Relaxed structures: C2/m Sb2AsS2(20-1) on P21/m Bi2In4S9(001)

2 cells of Sb2AsS2(20-1) on 2 of Bi2In4S9(001), with [010] along [010]; the film is strained by −0.5% and −2.7% in the plane and +0.6% along its normal. The learned potential PET-MAD placed the film on the substrate, for up to three pairs of terminations. DFT then relaxed up to 6 Å on each side of the interface, with the rest of the substrate held and the rest of the film rigid, and the same atoms of each slab alone.

The interface (20 As, 16 Bi, 32 In, 112 S and 40 Sb atoms), relaxed in r2SCAN+rVV10:
220
Lattice="3.9248 0 0 0 22.2539 0 0 0 71.68" pbc="T T F"
S 2.253 0.038 6.787
S 2.253 11.165 6.787
In 1.527 2.415 7.233
S 3.44 3.932 7.21
In 1.527 13.542 7.233
S 3.44 15.059 7.21
In 0.333 10.594 8.436
In 0.333 21.721 8.436
S 0.827 8.088 8.546
S 0.827 19.215 8.546
S 0.979 1.736 9.578
S 0.979 12.863 9.578
In 3.086 3.481 10.055
In 3.086 14.608 10.055
Bi 2.799 7.756 10.389
Bi 2.799 18.883 10.389
S 2.897 10.298 10.621
S 2.897 21.425 10.621
S 1.104 5.033 10.746
S 1.104 16.16 10.746
S 2.944 2.372 12.362
S 2.944 13.499 12.362
S 0.981 8.262 12.704
S 0.981 19.389 12.704
Bi 0.981 10.908 12.879
Bi 0.981 22.035 12.879
In 0.981 3.937 13.185
In 0.981 15.064 13.185
S 2.944 5.41 14.209
S 2.944 16.537 14.209
In 2.944 7.962 14.597
In 2.944 19.089 14.597
S 2.944 10.596 14.681
S 2.944 21.723 14.681
S 0.981 2.639 15.534
S 0.981 13.766 15.534
S 0.981 7.976 16.204
S 0.981 19.103 16.204
In 2.944 3.929 16.323
In 2.944 15.056 16.323
Bi 0.981 10.96 18.076
Bi 0.981 22.087 18.076
S 2.944 1.674 18.422
S 2.944 5.205 18.407
In 0.981 6.854 18.449
S 2.944 12.801 18.422
S 2.944 16.332 18.407
In 0.981 17.981 18.449
S 2.944 8.853 18.799
S 2.944 19.98 18.799
S 0.981 10.969 20.665
S 0.981 22.096 20.665
In 2.944 1.841 21.015
S 0.981 7.021 21.042
In 2.944 12.968 21.015
S 0.981 18.148 21.042
S 0.981 3.49 21.057
S 0.981 14.617 21.057
Bi 2.944 8.862 21.388
Bi 2.944 19.989 21.388
In 0.981 4.766 23.142
In 0.981 15.893 23.142
S 2.944 0.719 23.261
S 2.944 11.846 23.261
S 2.944 6.057 23.93
S 2.944 17.184 23.93
S 0.981 9.226 24.784
S 0.981 20.353 24.784
In 0.981 0.733 24.867
In 0.981 11.86 24.867
S 0.981 3.285 25.255
S 0.981 14.412 25.255
In 2.944 4.758 26.279
In 2.944 15.885 26.279
Bi 2.944 8.914 26.585
Bi 2.944 20.041 26.585
S 2.944 0.433 26.76
S 2.944 11.56 26.76
S 0.981 6.324 27.102
S 0.981 17.451 27.102
S 2.944 3.588 28.561
S 2.944 14.714 28.561
S 0.981 9.478 28.903
S 0.981 20.605 28.903
Bi 0.981 0.997 29.078
Bi 0.981 12.124 29.078
In 0.981 5.153 29.383
In 0.981 16.28 29.383
S 2.944 6.626 30.407
S 2.944 17.753 30.407
In 2.944 9.178 30.795
In 2.944 20.305 30.795
S 2.944 0.685 30.879
S 2.944 11.812 30.879
S 0.981 3.854 31.732
S 0.981 14.982 31.732
S 0.981 9.192 32.402
S 0.981 20.319 32.402
In 2.944 5.145 32.521
In 2.944 16.272 32.521
Bi 1.033 0.943 34.318
Bi 0.926 12.069 34.32
S 2.955 2.843 34.398
S 2.929 13.97 34.398
S 2.84 6.408 34.618
S 3.046 17.536 34.618
In 0.881 8.064 34.675
In 1.081 19.192 34.676
S 2.883 10.082 34.984
S 3.001 21.209 34.984
In 2.339 3.504 36.732
In 3.544 14.628 36.733
S 1.113 1.15 36.948
S 0.846 12.274 36.949
S 0.905 8.286 37.251
S 1.054 19.415 37.253
S 0.375 4.649 37.583
Bi 2.938 10.15 37.601
S 1.584 15.773 37.585
Bi 2.946 21.279 37.602
Sb 1.926 18.091 40.25
Sb 0.003 6.967 40.25
Sb 0.087 2.472 40.373
Sb 1.848 13.6 40.374
S 1.967 4.392 40.518
As 1.956 8.806 40.456
S 3.887 15.519 40.518
As 3.898 19.929 40.456
S 1.961 0.561 40.602
S 3.894 11.69 40.605
S 0.009 6.438 42.681
S 1.921 17.566 42.681
S 0.014 2.631 42.823
As 1.968 9.213 42.846
S 1.916 13.757 42.824
As 3.886 20.341 42.845
Sb 2.007 4.593 42.959
Sb 0 11.029 43.026
Sb 3.846 15.72 42.959
Sb 1.929 22.158 43.024
Sb 1.945 7.269 45.651
Sb 3.908 18.396 45.651
Sb 1.946 2.504 45.913
S 3.908 4.49 45.922
As 3.907 9.072 45.916
Sb 3.909 13.631 45.913
S 1.946 15.617 45.922
As 1.944 20.199 45.916
S 3.911 0.7 46.2
S 1.949 11.827 46.2
S 1.944 6.631 48.075
S 3.906 17.758 48.075
S 1.944 2.831 48.343
As 3.91 9.376 48.348
S 3.906 13.958 48.343
As 1.948 20.503 48.348
Sb 3.907 4.82 48.354
Sb 1.944 15.947 48.354
Sb 3.912 0.051 48.619
Sb 1.949 11.178 48.619
Sb 3.908 7.379 51.119
Sb 1.945 18.506 51.119
Sb 3.909 2.614 51.381
S 1.946 4.6 51.39
As 1.944 9.181 51.385
Sb 1.946 13.741 51.381
S 3.908 15.727 51.39
As 3.907 20.308 51.385
S 1.949 0.809 51.669
S 3.911 11.936 51.669
S 3.906 6.74 53.543
S 1.944 17.867 53.543
S 3.906 2.94 53.812
Sb 1.944 4.93 53.823
As 1.948 9.485 53.817
S 1.944 14.067 53.812
Sb 3.907 16.057 53.823
As 3.91 20.612 53.817
Sb 1.949 0.161 54.087
Sb 3.912 11.287 54.087
Sb 1.945 7.488 56.588
Sb 3.908 18.615 56.588
Sb 1.946 2.723 56.85
Sb 3.909 13.85 56.85
S 3.908 4.709 56.859
As 3.907 9.291 56.853
S 1.946 15.836 56.859
As 1.944 20.418 56.853
S 3.911 0.919 57.137
S 1.949 12.046 57.137
S 1.944 6.85 59.012
S 3.906 17.977 59.012
S 1.944 3.05 59.28
Sb 3.907 5.039 59.291
As 3.91 9.595 59.285
S 3.906 14.177 59.28
Sb 1.944 16.166 59.291
As 1.948 20.722 59.285
Sb 3.912 0.27 59.556
Sb 1.949 11.397 59.556
Sb 3.903 7.62 62.078
Sb 1.94 18.747 62.078
Sb 3.903 2.906 62.3
S 1.946 4.88 62.318
As 1.94 9.428 62.324
Sb 1.941 14.033 62.3
S 3.909 16.007 62.318
As 3.902 20.555 62.324
S 1.945 1.07 62.557
S 3.908 12.197 62.557
S 3.902 6.98 64.49
S 1.94 18.107 64.49
S 3.903 3.173 64.722
As 1.941 9.744 64.733
S 1.941 14.3 64.722
As 3.903 20.871 64.733
Sb 1.941 5.154 64.751
Sb 3.904 16.281 64.751
Sb 1.942 0.426 64.932
Sb 3.905 11.553 64.932

The strained slab of C2/m Sb2AsS2(20-1) alone (20 As, 40 S and 40 Sb atoms), relaxed in r2SCAN+rVV10:
100
Lattice="3.9248 0 0 0 22.2539 0 0 0 38.4" pbc="T T F"
Sb 3.907 7.11 6.844
Sb 1.944 18.238 6.844
Sb 3.907 2.343 7.037
Sb 1.943 13.47 7.038
S 1.944 4.319 7.071
As 1.945 8.928 7.057
S 3.907 15.447 7.073
As 3.906 20.056 7.056
S 1.945 0.523 7.334
S 3.907 11.65 7.335
S 3.907 6.442 9.216
S 1.945 17.569 9.215
S 3.908 2.633 9.456
Sb 1.944 4.603 9.488
As 1.946 9.186 9.477
S 1.946 13.76 9.457
Sb 3.906 15.73 9.491
As 3.907 20.313 9.476
Sb 3.908 10.993 9.747
Sb 1.945 22.12 9.746
Sb 1.946 7.231 12.251
Sb 3.909 18.358 12.251
Sb 1.947 2.466 12.513
S 3.909 4.451 12.522
As 3.908 9.033 12.517
Sb 3.91 13.592 12.513
S 1.947 15.578 12.522
As 1.946 20.16 12.517
S 3.912 0.661 12.8
S 1.95 11.788 12.8
S 1.945 6.592 14.675
S 3.907 17.719 14.675
S 1.945 2.792 14.944
As 3.912 9.337 14.948
S 3.908 13.919 14.944
As 1.949 20.464 14.948
Sb 3.908 4.782 14.954
Sb 1.946 15.908 14.954
Sb 3.913 0.012 15.219
Sb 1.95 11.139 15.219
Sb 3.909 7.34 17.719
Sb 1.946 18.467 17.719
Sb 3.91 2.575 17.982
S 1.947 4.561 17.991
As 1.946 9.143 17.985
Sb 1.947 13.702 17.982
S 3.909 15.688 17.991
As 3.908 20.27 17.985
S 1.95 0.771 18.269
S 3.912 11.898 18.269
S 3.907 6.702 20.144
S 1.945 17.829 20.144
S 3.908 2.902 20.412
Sb 1.946 4.891 20.423
As 1.949 9.447 20.417
S 1.945 14.029 20.412
Sb 3.908 16.018 20.423
As 3.912 20.574 20.417
Sb 1.95 0.122 20.687
Sb 3.913 11.249 20.687
Sb 1.946 7.45 23.188
Sb 3.909 18.577 23.188
Sb 1.947 2.685 23.45
Sb 3.91 13.811 23.45
S 3.909 4.67 23.459
As 3.908 9.252 23.454
S 1.947 15.797 23.459
As 1.946 20.379 23.454
S 3.912 0.88 23.737
S 1.95 12.007 23.737
S 1.945 6.811 25.612
S 3.907 17.938 25.612
S 1.945 3.011 25.881
Sb 3.908 5.001 25.892
As 3.912 9.556 25.885
S 3.908 14.138 25.881
Sb 1.946 16.128 25.892
As 1.949 20.683 25.885
Sb 3.913 0.231 26.156
Sb 1.95 11.358 26.156
Sb 3.904 7.582 28.678
Sb 1.942 18.709 28.678
Sb 3.904 2.868 28.9
S 1.948 4.841 28.918
As 1.941 9.39 28.924
Sb 1.942 13.995 28.9
S 3.91 15.968 28.918
As 3.904 20.517 28.924
S 1.946 1.031 29.157
S 3.909 12.158 29.157
S 3.904 6.941 31.09
S 1.941 18.068 31.09
S 3.904 3.134 31.322
As 1.942 9.706 31.333
S 1.942 14.261 31.322
As 3.905 20.833 31.333
Sb 1.942 5.115 31.351
Sb 3.905 16.242 31.351
Sb 1.944 0.387 31.533
Sb 3.906 11.514 31.533

The interface (20 As, 16 Bi, 32 In, 112 S and 40 Sb atoms), relaxed in r2SCAN+rVV10:
220
Lattice="3.9248 0 0 0 22.2539 0 0 0 71.68" pbc="T T F"
S 2.934 2.212 6.675
S 2.934 13.339 6.675
S 0.987 8.761 7.19
S 0.987 19.887 7.19
In 0.974 3.622 7.557
In 0.974 14.749 7.557
S 2.939 5.414 7.973
S 2.939 16.541 7.973
Bi 0.988 0.069 8.09
Bi 0.988 11.196 8.09
In 2.947 7.975 8.791
In 2.947 19.102 8.791
S 2.95 10.498 9.75
S 2.95 21.625 9.75
S 0.979 2.996 10.034
S 0.979 14.123 10.034
S 0.984 7.207 10.339
S 0.984 18.334 10.339
In 2.941 4.548 10.418
In 2.941 15.675 10.418
Bi 0.981 10.96 12.464
Bi 0.981 22.087 12.464
S 2.944 1.674 12.81
S 2.944 5.205 12.795
In 0.981 6.854 12.837
S 2.944 12.801 12.81
S 2.944 16.332 12.795
In 0.981 17.981 12.837
S 2.944 8.853 13.187
S 2.944 19.98 13.187
S 0.981 10.969 15.053
S 0.981 22.096 15.053
In 2.944 1.841 15.403
S 0.981 3.49 15.445
S 0.981 7.021 15.43
In 2.944 12.968 15.403
S 0.981 14.617 15.445
S 0.981 18.148 15.43
Bi 2.944 8.862 15.775
Bi 2.944 19.989 15.775
In 0.981 4.766 17.529
In 0.981 15.893 17.529
S 2.944 0.719 17.648
S 2.944 11.846 17.648
S 2.944 6.057 18.318
S 2.944 17.184 18.318
S 0.981 9.226 19.171
S 0.981 20.353 19.171
In 0.981 0.733 19.255
In 0.981 11.86 19.255
S 0.981 3.285 19.643
S 0.981 14.412 19.643
In 2.944 4.758 20.667
In 2.944 15.885 20.667
Bi 2.944 8.914 20.972
Bi 2.944 20.041 20.972
S 2.944 0.433 21.148
S 2.944 11.56 21.148
S 0.981 6.324 21.49
S 0.981 17.451 21.49
S 2.944 3.588 22.948
S 2.944 14.714 22.948
S 0.981 9.478 23.29
S 0.981 20.605 23.29
Bi 0.981 0.997 23.465
Bi 0.981 12.124 23.465
In 0.981 5.153 23.771
In 0.981 16.28 23.771
S 2.944 6.626 24.795
S 2.944 17.753 24.795
In 2.944 9.178 25.183
In 2.944 20.305 25.183
S 2.944 0.685 25.267
S 2.944 11.812 25.267
S 0.981 3.854 26.12
S 0.981 14.982 26.12
S 0.981 9.192 26.79
S 0.981 20.319 26.79
In 2.944 5.145 26.909
In 2.944 16.272 26.909
Bi 0.981 1.049 28.663
Bi 0.981 12.175 28.663
S 2.944 2.89 29.008
S 2.944 6.421 28.993
In 0.981 8.07 29.035
S 2.944 14.017 29.008
S 2.944 17.548 28.993
In 0.981 19.197 29.035
S 2.944 10.069 29.385
S 2.944 21.196 29.385
S 0.981 1.058 31.251
S 0.981 12.185 31.251
In 2.944 3.057 31.601
S 0.981 4.706 31.643
S 0.981 8.237 31.628
In 2.944 14.184 31.601
S 0.981 15.833 31.643
S 0.981 19.364 31.628
Bi 2.944 10.078 31.974
Bi 2.944 21.205 31.974
In 0.969 5.946 33.742
In 0.99 17.083 33.732
S 2.947 2.003 33.889
S 2.947 13.149 33.904
S 2.932 7.348 34.361
S 2.952 18.469 34.371
In 0.986 2.063 35.539
In 0.986 13.163 35.568
S 0.985 21.608 35.574
S 0.987 10.475 35.701
S 0.97 4.645 35.953
S 0.992 15.78 35.964
In 2.914 6.356 36.737
In 2.958 17.436 36.736
S 2.941 1.815 37.334
S 2.953 13.009 37.364
Bi 2.952 21.494 37.361
Bi 2.946 10.425 37.493
S 0.998 18.718 37.709
S 0.947 7.511 37.82
Sb 2.846 2.742 40.276
Sb 0.884 13.775 40.27
As 0.882 0.878 40.385
As 2.847 11.938 40.525
S 2.846 16.437 40.528
S 0.884 5.38 40.604
Sb 2.816 7.323 40.579
Sb 0.909 18.411 40.645
S 2.847 20.296 40.706
S 0.882 9.182 40.821
S 2.845 3.227 42.736
S 0.888 14.329 42.675
As 0.883 0.552 42.805
As 2.847 11.638 42.944
Sb 0.882 5.059 43.029
S 2.842 7.052 43.015
Sb 2.86 16.175 42.986
S 0.89 18.14 43.121
Sb 2.846 21.001 43.104
Sb 0.885 9.833 43.222
Sb 0.883 2.449 45.746
Sb 2.845 13.576 45.746
As 2.844 0.647 46.012
S 2.845 5.228 46.017
Sb 0.884 7.214 46.008
As 0.882 11.774 46.012
S 0.883 16.355 46.017
Sb 2.846 18.341 46.008
S 2.849 9.019 46.296
S 0.886 20.146 46.296
S 0.881 3.087 48.17
S 2.844 14.214 48.17
As 2.848 0.343 48.444
Sb 2.844 4.898 48.45
S 0.882 6.888 48.439
As 0.885 11.47 48.444
Sb 0.882 16.025 48.45
S 2.844 18.015 48.439
Sb 2.849 9.668 48.714
Sb 0.887 20.794 48.714
Sb 2.845 2.34 51.215
Sb 0.883 13.467 51.215
As 0.882 0.537 51.48
S 0.883 5.119 51.486
Sb 2.846 7.105 51.477
As 2.844 11.664 51.48
S 2.845 16.246 51.486
Sb 0.884 18.232 51.477
S 0.886 8.909 51.764
S 2.849 20.036 51.764
S 2.844 2.978 53.639
S 0.881 14.105 53.639
As 0.885 0.233 53.912
Sb 0.882 4.789 53.918
S 2.844 6.778 53.908
As 2.848 11.36 53.912
Sb 2.844 15.916 53.918
S 0.882 17.905 53.908
Sb 0.887 9.558 54.183
Sb 2.849 20.685 54.183
Sb 0.883 2.23 56.683
Sb 2.845 13.357 56.683
As 2.844 0.428 56.949
Sb 0.884 6.995 56.946
As 0.882 11.555 56.949
Sb 2.846 18.122 56.946
S 2.845 5.009 56.955
S 0.883 16.136 56.955
S 2.849 8.8 57.233
S 0.886 19.927 57.233
S 0.881 2.869 59.108
S 2.844 13.995 59.108
As 2.848 0.124 59.381
Sb 2.844 4.679 59.387
S 0.882 6.669 59.376
As 0.885 11.251 59.381
Sb 0.882 15.806 59.387
S 2.844 17.796 59.376
Sb 2.849 9.448 59.651
Sb 0.887 20.576 59.651
Sb 2.84 2.098 62.174
Sb 0.878 13.225 62.174
As 0.878 0.29 62.419
S 0.884 4.839 62.413
Sb 2.841 6.812 62.396
As 2.84 11.417 62.419
S 2.846 15.966 62.413
Sb 0.878 17.939 62.396
S 0.883 8.649 62.653
S 2.845 19.776 62.653
S 2.84 2.739 64.585
S 0.878 13.866 64.585
Sb 0.879 4.565 64.846
S 2.841 6.545 64.817
As 2.841 11.101 64.829
Sb 2.841 15.692 64.846
S 0.878 17.672 64.817
As 0.879 22.228 64.829
Sb 0.88 9.293 65.028
Sb 2.843 20.419 65.028

The interface (20 As, 16 Bi, 32 In, 112 S and 40 Sb atoms), relaxed in r2SCAN+rVV10:
220
Lattice="3.9248 0 0 0 22.2539 0 0 0 76.8" pbc="T T F"
Bi 0.971 10.991 6.633
Bi 0.971 22.118 6.633
S 2.934 1.51 6.995
S 2.934 12.637 6.995
S 0.973 10.216 8.998
S 0.973 21.343 8.998
In 2.935 0.742 9.899
S 0.974 2.454 9.921
In 2.935 11.869 9.899
S 0.974 13.581 9.921
In 0.979 3.542 12.091
S 2.941 10.638 12.058
In 0.979 14.668 12.091
S 2.941 21.765 12.058
S 2.941 4.879 12.756
S 2.941 16.006 12.756
S 0.98 8.017 13.672
In 0.979 10.613 13.685
S 0.98 19.144 13.672
In 0.979 21.739 13.685
S 0.981 2.069 14.119
S 0.981 13.196 14.119
In 2.944 3.542 15.143
In 2.944 14.669 15.143
Bi 2.944 7.698 15.449
Bi 2.944 18.825 15.449
S 2.944 10.344 15.624
S 2.944 21.471 15.624
S 0.981 5.108 15.966
S 0.981 16.235 15.966
S 2.944 2.372 17.424
S 2.944 13.499 17.424
S 0.981 8.262 17.767
S 0.981 19.389 17.767
Bi 0.981 10.908 17.942
Bi 0.981 22.035 17.942
In 0.981 3.937 18.247
In 0.981 15.064 18.247
S 2.944 5.41 19.271
S 2.944 16.537 19.271
In 2.944 7.962 19.659
S 2.944 10.596 19.743
In 2.944 19.089 19.659
S 2.944 21.723 19.743
S 0.981 2.639 20.596
S 0.981 13.766 20.596
S 0.981 7.976 21.266
S 0.981 19.103 21.266
In 2.944 3.929 21.385
In 2.944 15.056 21.385
Bi 0.981 10.96 23.139
Bi 0.981 22.087 23.139
S 2.944 1.674 23.484
S 2.944 5.205 23.469
In 0.981 6.854 23.512
S 2.944 12.801 23.484
S 2.944 16.332 23.469
In 0.981 17.981 23.512
S 2.944 8.853 23.861
S 2.944 19.98 23.861
S 0.981 10.969 25.727
S 0.981 22.096 25.727
In 2.944 1.841 26.077
S 0.981 3.49 26.119
S 0.981 7.021 26.104
In 2.944 12.968 26.077
S 0.981 14.617 26.119
S 0.981 18.148 26.104
Bi 2.944 8.862 26.45
Bi 2.944 19.989 26.45
In 0.981 4.766 28.204
In 0.981 15.893 28.204
S 2.944 0.719 28.323
S 2.944 11.846 28.323
S 2.944 6.057 28.993
S 2.944 17.184 28.993
S 0.981 9.226 29.846
S 0.981 20.353 29.846
In 0.981 0.733 29.929
In 0.981 11.86 29.929
S 0.981 3.285 30.317
S 0.981 14.412 30.317
In 2.944 4.758 31.341
In 2.944 15.885 31.341
Bi 2.944 8.914 31.647
Bi 2.944 20.041 31.647
S 2.944 0.433 31.822
S 2.944 11.56 31.822
S 0.981 6.324 32.164
S 0.981 17.451 32.164
S 2.944 3.588 33.623
S 2.944 14.714 33.623
S 0.981 9.478 33.965
S 0.981 20.605 33.965
Bi 0.981 0.997 34.14
Bi 0.981 12.124 34.14
In 0.981 5.153 34.446
In 0.981 16.28 34.446
S 2.943 6.687 35.418
S 2.944 17.826 35.399
S 2.944 0.713 35.914
In 2.943 9.251 35.911
S 2.944 11.838 35.92
In 2.944 20.382 35.882
S 0.981 3.824 36.799
S 0.981 15.064 36.88
In 2.943 5.178 37.417
In 2.944 16.441 37.483
S 0.981 20.356 37.508
S 0.98 9.246 37.563
S 2.941 6.201 39.61
In 0.978 7.912 39.639
S 2.944 17.485 39.691
In 0.981 19.205 39.686
S 2.944 20.869 40.541
S 2.94 9.438 40.727
S 0.977 6.753 42.575
S 0.981 18.546 42.67
Bi 2.939 8.418 43.019
Bi 2.943 20.244 42.964
Sb 2.942 1.308 45.487
Sb 0.979 12.469 45.535
S 0.981 4.055 45.737
Sb 2.949 5.996 45.705
Sb 0.979 17.135 45.696
As 0.98 21.733 45.723
As 2.941 10.653 45.779
S 2.941 15.163 45.762
S 0.981 7.861 46.04
S 2.941 18.976 46.005
S 2.942 1.928 47.864
S 0.979 13.089 47.914
S 2.943 5.728 48.143
As 0.979 21.443 48.146
Sb 0.981 3.781 48.167
As 2.941 10.336 48.191
Sb 2.941 14.942 48.189
S 0.979 16.898 48.155
Sb 0.979 8.525 48.443
Sb 2.942 19.637 48.418
Sb 0.978 1.149 50.949
Sb 2.94 12.276 50.949
S 2.941 3.928 51.22
Sb 0.979 5.914 51.211
As 0.977 10.473 51.215
S 0.978 15.055 51.22
Sb 2.941 17.041 51.211
As 2.939 21.6 51.215
S 2.944 7.718 51.498
S 0.981 18.845 51.498
S 0.976 1.787 53.373
S 2.939 12.914 53.373
S 0.977 5.587 53.642
As 0.981 10.169 53.647
S 2.939 16.714 53.642
As 2.943 21.296 53.647
Sb 2.939 3.598 53.653
Sb 0.977 14.725 53.653
Sb 2.944 8.367 53.917
Sb 0.982 19.494 53.917
Sb 2.94 1.039 56.418
Sb 0.978 12.166 56.418
S 0.978 3.818 56.689
Sb 2.941 5.804 56.68
As 2.939 10.364 56.683
S 2.941 14.945 56.689
Sb 0.979 16.931 56.68
As 0.977 21.491 56.683
S 0.981 7.609 56.967
S 2.944 18.736 56.967
S 2.939 1.678 58.842
S 0.976 12.805 58.842
Sb 0.977 3.488 59.121
S 2.939 5.478 59.11
As 2.943 10.06 59.115
Sb 2.939 14.615 59.121
S 0.977 16.605 59.11
As 0.981 21.187 59.115
Sb 0.982 8.258 59.386
Sb 2.944 19.385 59.386
Sb 0.978 0.93 61.886
Sb 2.94 12.057 61.886
Sb 0.979 5.695 62.148
Sb 2.941 16.822 62.148
S 2.941 3.709 62.157
As 0.977 10.254 62.152
S 0.978 14.836 62.157
As 2.939 21.381 62.152
S 2.944 7.499 62.436
S 0.981 18.626 62.436
S 0.976 1.568 64.311
S 2.939 12.695 64.311
Sb 2.939 3.379 64.59
S 0.977 5.368 64.579
As 0.981 9.95 64.584
Sb 0.977 14.506 64.59
S 2.939 16.495 64.579
As 2.943 21.077 64.584
Sb 2.944 8.148 64.854
Sb 0.982 19.275 64.854
Sb 2.935 0.798 67.377
Sb 0.973 11.925 67.377
S 0.979 3.538 67.616
Sb 2.936 5.512 67.599
As 2.935 10.117 67.622
S 2.942 14.665 67.616
Sb 0.973 16.639 67.599
As 0.973 21.244 67.622
S 0.978 7.349 67.855
S 2.94 18.476 67.855
S 2.935 1.439 69.788
S 0.973 12.566 69.788
Sb 0.974 3.264 70.049
S 2.936 5.245 70.02
As 2.936 9.801 70.032
Sb 2.936 14.391 70.049
S 0.973 16.372 70.02
As 0.974 20.928 70.032
Sb 0.975 7.992 70.231
Sb 2.938 19.119 70.231
